Relaxed structures from a DFT study of a free-standing (110) film of 8 cation layers cut from polar orthorhombic (Pca21) Hf0.5Zr0.5O2; polar axis c, Hf and Zr in alternate planes, at +3% biaxial strain, bare

They can include metastable forms, forms that only their symmetry keeps from distorting, and reference structures, such as a clean host or a free molecule. Many lattices were held, and may come from another functional. Learned potentials proposed many of the starting structures, and made any amorphous part.

A bulk crystal (Hf0.5Zr0.5O2), relaxed in r2SCAN+rVV10 with the lattice of the film's plane held:
{"group": "P2_1", "cell": {"a": 5.051, "b": 5.212, "c": 5.304, "beta": 92.67}, "sites": [["Hf", "2a", 0.2704, 0.2541, 0.0335], ["O", "2a", 0.0577, 0.5947, 0.1368], ["O", "2a", 0.0669, 0.1049, 0.3619], ["O", "2a", 0.4652, 0.4976, 0.7776], ["O", "2a", 0.4683, 0.9997, 0.7243], ["Zr", "2a", 0.2606, 0.7471, 0.4691]]}

A film (8 Hf, 32 O and 8 Zr atoms), relaxed in r2SCAN+rVV10:
48
Lattice="5.2125 0 0 0 7.4926 0 0 0 26.8" pbc="T T F"
O 2.979 0.972 6.988
O 0.123 5.489 6.999
O 2.574 5.622 7.218
Zr 1.312 3.87 7.439
O 0.474 1.897 7.51
Hf 1.433 7.303 7.491
O 3.175 3.461 8.243
Zr 3.92 1.573 8.657
Hf 3.964 5.486 8.684
O 5.205 7.209 9.014
O 0.505 4.235 9.18
O 2.599 7.306 9.175
O 0.025 1.898 10.505
O 3.158 4.91 10.502
O 2.599 2.067 10.673
Zr 1.285 0.171 10.845
Hf 1.361 3.741 10.993
O 0.588 5.781 11.362
O 3.195 7.359 11.847
Hf 3.951 1.876 12.267
Zr 3.92 5.517 12.39
O 0.01 3.571 12.576
O 0.52 0.719 12.722
O 2.631 3.776 12.714
O 3.126 1.367 14.078
O 0.024 5.803 14.087
O 2.616 6.008 14.223
Zr 1.314 4.061 14.41
Hf 1.344 0.211 14.533
O 0.588 2.219 14.952
O 3.195 3.797 15.437
Hf 3.966 5.838 15.807
Zr 3.891 1.914 15.956
O 5.205 0.019 16.127
O 2.63 0.189 16.296
O 0.552 4.669 16.298
O 5.205 2.274 17.625
O 3.112 5.343 17.62
O 2.599 2.37 17.786
Zr 1.314 0.513 18.144
Hf 1.358 4.093 18.115
O 0.569 6.119 18.556
O 3.083 0.189 19.288
Hf 4.04 2.278 19.309
Zr 3.919 5.709 19.361
O 5.182 3.958 19.583
O 0.375 1.117 19.812
O 2.731 4.09 19.803
